Relaxed surfaces of Ba5V5O14 (P-3m1)

Miller indices refer to the conventional cell with roughly a = 5.9 Å, c = 12.3 Å. A slab's termination, or an adsorbate's site, needn't be the most stable one. Unless it was free, the lattice is the bulk crystal's, which may come from another functional.

A (11-20) slab with H2O added as an adsorbate (30 Ba, 2 H, 85 O and 30 V atoms, net moment 6 μB), relaxed in r2SCAN with the first 88 atoms held:
147
Lattice="9.9825 0 0 0.0889 24.0084 0 0 0 24.4517" pbc="T T F"
O 0.873 2.442 6.88
O 4.101 4.683 6.867
O 5.92 7.23 6.862
O 9.17 9.53 6.878
O 0.917 14.446 6.88
O 4.145 16.687 6.867
O 5.964 19.234 6.862
O 9.214 21.535 6.878
V 5.019 5.997 7.849
V 5.063 18.002 7.849
O 6.547 4.637 7.999
O 3.46 7.317 8.008
O 6.591 16.641 7.999
O 3.505 19.321 8.008
O 8.039 0.067 8.078
V 1.739 1.637 8.08
Ba 8.421 2.72 8.084
V 4.937 3.557 8.107
Ba 1.878 5.081 8.136
Ba 8.141 6.945 8.135
V 5.066 8.447 8.125
Ba 1.588 9.256 8.102
V 8.283 10.351 8.063
O 1.887 11.931 8.096
O 8.083 12.071 8.078
V 1.784 13.641 8.08
Ba 8.466 14.724 8.084
V 4.981 15.561 8.107
Ba 1.922 17.086 8.136
Ba 8.185 18.949 8.135
V 5.11 20.451 8.125
Ba 1.632 21.26 8.102
V 8.328 22.355 8.063
O 1.931 23.936 8.096
O 3.403 2.243 8.19
O 6.629 9.702 8.174
O 3.448 14.248 8.19
O 6.674 21.706 8.174
Ba 5.083 11.989 8.451
Ba 5.128 23.993 8.451
O 4.236 4.748 9.413
O 5.795 7.24 9.413
O 4.281 16.752 9.413
O 5.84 19.244 9.413
O 0.843 2.243 9.506
O 5.834 2.243 9.548
O 4.192 9.757 9.549
O 9.183 9.757 9.505
O 0.887 14.247 9.506
O 5.878 14.247 9.548
O 4.237 21.761 9.549
O 9.228 21.761 9.505
O 9.228 4.748 9.642
O 0.804 7.24 9.641
O 9.272 16.752 9.642
O 0.848 19.244 9.641
O 3.343 0.102 10.976
V 6.649 1.602 10.976
O 8.291 2.246 10.976
Ba 3.328 2.836 10.976
V 9.97 3.495 10.976
O 1.517 4.777 10.976
Ba 6.67 5.16 10.976
V 0.022 6 10.976
Ba 3.353 6.865 10.976
O 8.51 7.214 10.976
V 0.057 8.537 10.976
Ba 6.694 9.152 10.976
O 1.729 9.769 10.976
V 3.376 10.41 10.976
O 6.708 11.92 10.976
Ba 10.014 11.993 10.976
O 3.387 12.106 10.976
V 6.693 13.606 10.976
O 8.335 14.25 10.976
Ba 3.373 14.84 10.976
V 10.014 15.5 10.976
O 1.561 16.781 10.976
Ba 6.715 17.164 10.976
V 0.066 18.005 10.976
Ba 3.397 18.87 10.976
O 8.554 19.218 10.976
V 0.101 20.542 10.976
Ba 6.739 21.156 10.976
O 1.774 21.774 10.976
V 3.42 22.414 10.976
O 6.753 23.924 10.976
Ba 10.059 23.997 10.976
O 0.906 2.132 12.349
O 0.949 14.134 12.349
O 5.864 2.241 12.45
O 9.259 4.735 12.393
O 0.749 7.244 12.407
O 4.169 9.751 12.433
O 9.117 9.879 12.355
O 9.311 16.742 12.393
O 0.815 19.245 12.4
O 9.157 21.887 12.36
O 4.292 4.795 12.484
O 5.804 7.175 12.522
O 5.904 14.24 12.452
O 4.314 16.815 12.5
O 5.803 19.188 12.496
O 4.206 21.758 12.452
Ba 5.033 11.981 13.513
Ba 5.112 23.996 13.517
O 3.413 2.262 13.716
O 6.649 9.709 13.728
O 3.455 14.274 13.716
O 6.658 21.69 13.735
V 1.765 1.628 13.833
V 4.957 3.573 13.795
Ba 1.856 5.089 13.791
Ba 8.133 6.93 13.811
V 5.036 8.482 13.764
V 8.279 10.363 13.846
V 1.81 13.633 13.834
V 4.999 15.575 13.785
Ba 1.917 17.097 13.813
Ba 8.202 18.94 13.809
V 5.099 20.434 13.78
Ba 1.634 21.268 13.842
O 7.972 0.068 13.946
Ba 8.413 2.714 13.858
O 3.443 7.26 13.851
Ba 1.661 9.238 13.907
O 1.979 11.931 13.911
O 8.089 12.071 13.942
Ba 8.465 14.723 13.853
V 8.294 22.367 13.861
O 2 23.934 13.911
O 6.552 4.64 13.977
O 6.599 16.64 13.951
O 3.504 19.332 13.958
V 4.997 6.002 14.062
V 5.069 18 14.092
O 0.875 2.47 14.992
O 4.085 4.685 15.031
O 9.166 9.497 14.999
O 0.922 14.478 14.994
O 9.2 21.494 14.997
O 5.832 7.257 15.13
O 4.151 16.684 15.051
O 5.974 19.242 15.057
O 4.302 9.2 15.8
H 4.819 8.323 15.887
H 4.796 9.809 16.359

A (11-20) slab with H2O added as an adsorbate (30 Ba, 2 H, 85 O and 30 V atoms, net moment 6 μB), relaxed in r2SCAN with the first 88 atoms held:
147
Lattice="9.9825 0 0 0.0889 24.0084 0 0 0 24.4517" pbc="T T F"
O 0.873 2.442 6.88
O 4.101 4.683 6.867
O 5.92 7.23 6.862
O 9.17 9.53 6.878
O 0.917 14.446 6.88
O 4.145 16.687 6.867
O 5.964 19.234 6.862
O 9.214 21.535 6.878
V 5.019 5.997 7.849
V 5.063 18.002 7.849
O 6.547 4.637 7.999
O 3.46 7.317 8.008
O 6.591 16.641 7.999
O 3.505 19.321 8.008
O 8.039 0.067 8.078
V 1.739 1.637 8.08
Ba 8.421 2.72 8.084
V 4.937 3.557 8.107
Ba 1.878 5.081 8.136
Ba 8.141 6.945 8.135
V 5.066 8.447 8.125
Ba 1.588 9.256 8.102
V 8.283 10.351 8.063
O 1.887 11.931 8.096
O 8.083 12.071 8.078
V 1.784 13.641 8.08
Ba 8.466 14.724 8.084
V 4.981 15.561 8.107
Ba 1.922 17.086 8.136
Ba 8.185 18.949 8.135
V 5.11 20.451 8.125
Ba 1.632 21.26 8.102
V 8.328 22.355 8.063
O 1.931 23.936 8.096
O 3.403 2.243 8.19
O 6.629 9.702 8.174
O 3.448 14.248 8.19
O 6.674 21.706 8.174
Ba 5.083 11.989 8.451
Ba 5.128 23.993 8.451
O 4.236 4.748 9.413
O 5.795 7.24 9.413
O 4.281 16.752 9.413
O 5.84 19.244 9.413
O 0.843 2.243 9.506
O 5.834 2.243 9.548
O 4.192 9.757 9.549
O 9.183 9.757 9.505
O 0.887 14.247 9.506
O 5.878 14.247 9.548
O 4.237 21.761 9.549
O 9.228 21.761 9.505
O 9.228 4.748 9.642
O 0.804 7.24 9.641
O 9.272 16.752 9.642
O 0.848 19.244 9.641
O 3.343 0.102 10.976
V 6.649 1.602 10.976
O 8.291 2.246 10.976
Ba 3.328 2.836 10.976
V 9.97 3.495 10.976
O 1.517 4.777 10.976
Ba 6.67 5.16 10.976
V 0.022 6 10.976
Ba 3.353 6.865 10.976
O 8.51 7.214 10.976
V 0.057 8.537 10.976
Ba 6.694 9.152 10.976
O 1.729 9.769 10.976
V 3.376 10.41 10.976
O 6.708 11.92 10.976
Ba 10.014 11.993 10.976
O 3.387 12.106 10.976
V 6.693 13.606 10.976
O 8.335 14.25 10.976
Ba 3.373 14.84 10.976
V 10.014 15.5 10.976
O 1.561 16.781 10.976
Ba 6.715 17.164 10.976
V 0.066 18.005 10.976
Ba 3.397 18.87 10.976
O 8.554 19.218 10.976
V 0.101 20.542 10.976
Ba 6.739 21.156 10.976
O 1.774 21.774 10.976
V 3.42 22.414 10.976
O 6.753 23.924 10.976
Ba 10.059 23.997 10.976
O 0.903 2.134 12.345
O 0.939 14.136 12.341
O 5.855 2.248 12.443
O 9.266 4.739 12.392
O 0.771 7.244 12.401
O 9.114 9.886 12.362
O 5.891 14.257 12.426
O 9.329 16.742 12.396
O 0.819 19.252 12.403
O 9.157 21.891 12.365
O 4.264 4.817 12.503
O 5.763 7.185 12.498
O 4.157 9.763 12.46
O 4.257 16.848 12.543
O 5.799 19.203 12.484
O 4.195 21.76 12.46
Ba 5.1 12 13.522
Ba 5.128 23.991 13.521
O 3.408 2.263 13.715
O 6.605 9.682 13.735
O 3.417 14.267 13.703
O 6.646 21.681 13.736
V 1.758 1.637 13.833
V 4.949 3.57 13.784
Ba 1.869 5.095 13.816
Ba 8.159 6.938 13.809
V 5.052 8.43 13.773
Ba 1.577 9.271 13.84
V 1.776 13.643 13.825
V 5.02 15.526 13.753
O 6.618 16.711 13.835
Ba 1.941 17.092 13.834
Ba 8.221 18.943 13.781
V 5.087 20.43 13.769
Ba 1.62 21.275 13.846
O 7.933 0.074 13.947
Ba 8.409 2.714 13.858
V 8.243 10.368 13.865
O 1.893 11.942 13.924
O 7.982 12.078 13.943
Ba 8.392 14.741 13.935
V 8.283 22.371 13.867
O 1.974 23.943 13.919
O 6.553 4.636 13.952
O 3.463 7.338 13.965
O 3.509 19.339 13.996
V 5.026 5.996 14.098
V 5.099 17.994 14.081
O 0.873 2.497 14.985
O 9.151 9.49 15.001
O 0.907 14.503 14.989
O 5.983 19.217 15.044
O 9.194 21.502 15.004
O 4.105 4.679 15.052
O 5.93 7.234 15.057
O 4.252 16.663 15.141
O 5.785 14.763 15.765
H 5.22 15.633 15.841
H 5.324 14.142 16.339

A (11-20) slab with H2O added as an adsorbate (30 Ba, 2 H, 85 O and 30 V atoms, net moment 6.1 μB), relaxed in r2SCAN with the first 88 atoms held:
147
Lattice="9.9825 0 0 0.0889 24.0084 0 0 0 24.4517" pbc="T T F"
O 0.873 2.442 6.88
O 4.101 4.683 6.867
O 5.92 7.23 6.862
O 9.17 9.53 6.878
O 0.917 14.446 6.88
O 4.145 16.687 6.867
O 5.964 19.234 6.862
O 9.214 21.535 6.878
V 5.019 5.997 7.849
V 5.063 18.002 7.849
O 6.547 4.637 7.999
O 3.46 7.317 8.008
O 6.591 16.641 7.999
O 3.505 19.321 8.008
O 8.039 0.067 8.078
V 1.739 1.637 8.08
Ba 8.421 2.72 8.084
V 4.937 3.557 8.107
Ba 1.878 5.081 8.136
Ba 8.141 6.945 8.135
V 5.066 8.447 8.125
Ba 1.588 9.256 8.102
V 8.283 10.351 8.063
O 1.887 11.931 8.096
O 8.083 12.071 8.078
V 1.784 13.641 8.08
Ba 8.466 14.724 8.084
V 4.981 15.561 8.107
Ba 1.922 17.086 8.136
Ba 8.185 18.949 8.135
V 5.11 20.451 8.125
Ba 1.632 21.26 8.102
V 8.328 22.355 8.063
O 1.931 23.936 8.096
O 3.403 2.243 8.19
O 6.629 9.702 8.174
O 3.448 14.248 8.19
O 6.674 21.706 8.174
Ba 5.083 11.989 8.451
Ba 5.128 23.993 8.451
O 4.236 4.748 9.413
O 5.795 7.24 9.413
O 4.281 16.752 9.413
O 5.84 19.244 9.413
O 0.843 2.243 9.506
O 5.834 2.243 9.548
O 4.192 9.757 9.549
O 9.183 9.757 9.505
O 0.887 14.247 9.506
O 5.878 14.247 9.548
O 4.237 21.761 9.549
O 9.228 21.761 9.505
O 9.228 4.748 9.642
O 0.804 7.24 9.641
O 9.272 16.752 9.642
O 0.848 19.244 9.641
O 3.343 0.102 10.976
V 6.649 1.602 10.976
O 8.291 2.246 10.976
Ba 3.328 2.836 10.976
V 9.97 3.495 10.976
O 1.517 4.777 10.976
Ba 6.67 5.16 10.976
V 0.022 6 10.976
Ba 3.353 6.865 10.976
O 8.51 7.214 10.976
V 0.057 8.537 10.976
Ba 6.694 9.152 10.976
O 1.729 9.769 10.976
V 3.376 10.41 10.976
O 6.708 11.92 10.976
Ba 10.014 11.993 10.976
O 3.387 12.106 10.976
V 6.693 13.606 10.976
O 8.335 14.25 10.976
Ba 3.373 14.84 10.976
V 10.014 15.5 10.976
O 1.561 16.781 10.976
Ba 6.715 17.164 10.976
V 0.066 18.005 10.976
Ba 3.397 18.87 10.976
O 8.554 19.218 10.976
V 0.101 20.542 10.976
Ba 6.739 21.156 10.976
O 1.774 21.774 10.976
V 3.42 22.414 10.976
O 6.753 23.924 10.976
Ba 10.059 23.997 10.976
O 0.948 14.135 12.347
O 0.882 2.141 12.394
O 5.849 2.241 12.437
O 9.248 4.735 12.372
O 0.774 7.247 12.396
O 9.122 9.89 12.361
O 5.903 14.249 12.447
O 9.311 16.742 12.393
O 0.815 19.248 12.401
O 9.159 21.892 12.361
O 4.282 4.81 12.491
O 5.768 7.177 12.499
O 4.166 9.756 12.452
O 4.313 16.818 12.502
O 5.809 19.187 12.497
O 4.206 21.756 12.451
Ba 5.08 11.988 13.519
Ba 5.102 23.996 13.519
O 3.419 2.279 13.74
O 6.609 9.686 13.734
O 3.455 14.27 13.714
O 6.654 21.691 13.736
V 4.919 3.577 13.789
Ba 1.847 5.144 13.808
V 5.068 8.427 13.77
Ba 1.583 9.271 13.843
V 1.807 13.638 13.834
V 4.998 15.575 13.786
Ba 1.916 17.098 13.815
Ba 8.205 18.936 13.809
V 5.101 20.433 13.775
Ba 1.633 21.271 13.842
V 1.769 1.625 13.873
Ba 8.391 2.739 13.859
Ba 8.195 6.846 13.898
O 3.468 7.34 13.946
V 8.25 10.354 13.863
O 1.948 11.936 13.921
Ba 8.46 14.713 13.856
V 8.291 22.369 13.863
O 2.063 23.934 13.915
O 7.971 0.069 13.951
O 6.521 4.618 13.962
O 8.01 12.066 13.951
O 6.6 16.638 13.954
O 3.508 19.335 13.961
V 5.018 6.001 14.087
V 5.07 18 14.095
O 4.084 4.699 15.048
O 9.154 9.475 14.999
O 0.921 14.495 14.988
O 9.201 21.495 14.998
O 0.881 2.469 15.083
O 5.932 7.23 15.057
O 4.152 16.683 15.051
O 5.976 19.239 15.056
H 0.285 3.746 15.709
O 9.775 4.641 15.79
H 9.624 4.791 16.727

A (11-20) slab (30 Ba, 84 O and 30 V atoms, net moment 6 μB), relaxed in r2SCAN with the first 88 atoms held:
144
Lattice="9.9825 0 0 0.0889 24.0084 0 0 0 24.4517" pbc="T T F"
O 0.873 2.442 6.88
O 4.101 4.683 6.867
O 5.92 7.23 6.862
O 9.17 9.53 6.878
O 0.917 14.446 6.88
O 4.145 16.687 6.867
O 5.964 19.234 6.862
O 9.214 21.535 6.878
V 5.019 5.997 7.849
V 5.063 18.002 7.849
O 6.547 4.637 7.999
O 3.46 7.317 8.008
O 6.591 16.641 7.999
O 3.505 19.321 8.008
O 8.039 0.067 8.078
V 1.739 1.637 8.08
Ba 8.421 2.72 8.084
V 4.937 3.557 8.107
Ba 1.878 5.081 8.136
Ba 8.141 6.945 8.135
V 5.066 8.447 8.125
Ba 1.588 9.256 8.102
V 8.283 10.351 8.063
O 1.887 11.931 8.096
O 8.083 12.071 8.078
V 1.784 13.641 8.08
Ba 8.466 14.724 8.084
V 4.981 15.561 8.107
Ba 1.922 17.086 8.136
Ba 8.185 18.949 8.135
V 5.11 20.451 8.125
Ba 1.632 21.26 8.102
V 8.328 22.355 8.063
O 1.931 23.936 8.096
O 3.403 2.243 8.19
O 6.629 9.702 8.174
O 3.448 14.248 8.19
O 6.674 21.706 8.174
Ba 5.083 11.989 8.451
Ba 5.128 23.993 8.451
O 4.236 4.748 9.413
O 5.795 7.24 9.413
O 4.281 16.752 9.413
O 5.84 19.244 9.413
O 0.843 2.243 9.506
O 5.834 2.243 9.548
O 4.192 9.757 9.549
O 9.183 9.757 9.505
O 0.887 14.247 9.506
O 5.878 14.247 9.548
O 4.237 21.761 9.549
O 9.228 21.761 9.505
O 9.228 4.748 9.642
O 0.804 7.24 9.641
O 9.272 16.752 9.642
O 0.848 19.244 9.641
O 3.343 0.102 10.976
V 6.649 1.602 10.976
O 8.291 2.246 10.976
Ba 3.328 2.836 10.976
V 9.97 3.495 10.976
O 1.517 4.777 10.976
Ba 6.67 5.16 10.976
V 0.022 6 10.976
Ba 3.353 6.865 10.976
O 8.51 7.214 10.976
V 0.057 8.537 10.976
Ba 6.694 9.152 10.976
O 1.729 9.769 10.976
V 3.376 10.41 10.976
O 6.708 11.92 10.976
Ba 10.014 11.993 10.976
O 3.387 12.106 10.976
V 6.693 13.606 10.976
O 8.335 14.25 10.976
Ba 3.373 14.84 10.976
V 10.014 15.5 10.976
O 1.561 16.781 10.976
Ba 6.715 17.164 10.976
V 0.066 18.005 10.976
Ba 3.397 18.87 10.976
O 8.554 19.218 10.976
V 0.101 20.542 10.976
Ba 6.739 21.156 10.976
O 1.774 21.774 10.976
V 3.42 22.414 10.976
O 6.753 23.924 10.976
Ba 10.059 23.997 10.976
O 0.903 2.13 12.347
O 0.948 14.13 12.348
O 5.857 2.245 12.444
O 9.264 4.737 12.393
O 0.767 7.241 12.401
O 9.11 9.875 12.359
O 5.902 14.247 12.447
O 9.311 16.742 12.393
O 0.814 19.247 12.401
O 9.157 21.888 12.36
O 4.272 4.811 12.5
O 5.755 7.188 12.492
O 4.163 9.752 12.451
O 4.312 16.819 12.501
O 5.806 19.19 12.497
O 4.205 21.76 12.454
Ba 5.049 11.991 13.514
Ba 5.114 23.996 13.518
O 3.411 2.266 13.715
O 6.615 9.704 13.738
O 3.456 14.279 13.713
O 6.655 21.692 13.735
V 1.763 1.633 13.835
V 4.952 3.572 13.789
Ba 1.867 5.096 13.816
Ba 8.153 6.933 13.805
V 5.054 8.435 13.783
Ba 1.599 9.259 13.841
V 1.812 13.636 13.835
V 4.999 15.578 13.784
Ba 1.918 17.097 13.818
Ba 8.205 18.938 13.808
V 5.1 20.435 13.777
Ba 1.632 21.27 13.844
O 7.968 0.071 13.943
Ba 8.414 2.717 13.859
O 3.455 7.322 13.949
V 8.256 10.365 13.857
O 1.98 11.934 13.923
O 8.054 12.074 13.937
Ba 8.466 14.72 13.857
O 6.6 16.642 13.95
V 8.293 22.369 13.861
O 1.996 23.938 13.918
O 6.554 4.64 13.955
O 3.507 19.336 13.961
V 5.017 5.998 14.087
V 5.07 18.003 14.094
O 0.875 2.487 14.988
O 4.103 4.681 15.049
O 9.158 9.498 14.998
O 0.924 14.492 14.988
O 9.199 21.496 14.997
O 5.924 7.246 15.052
O 4.155 16.686 15.051
O 5.977 19.242 15.055
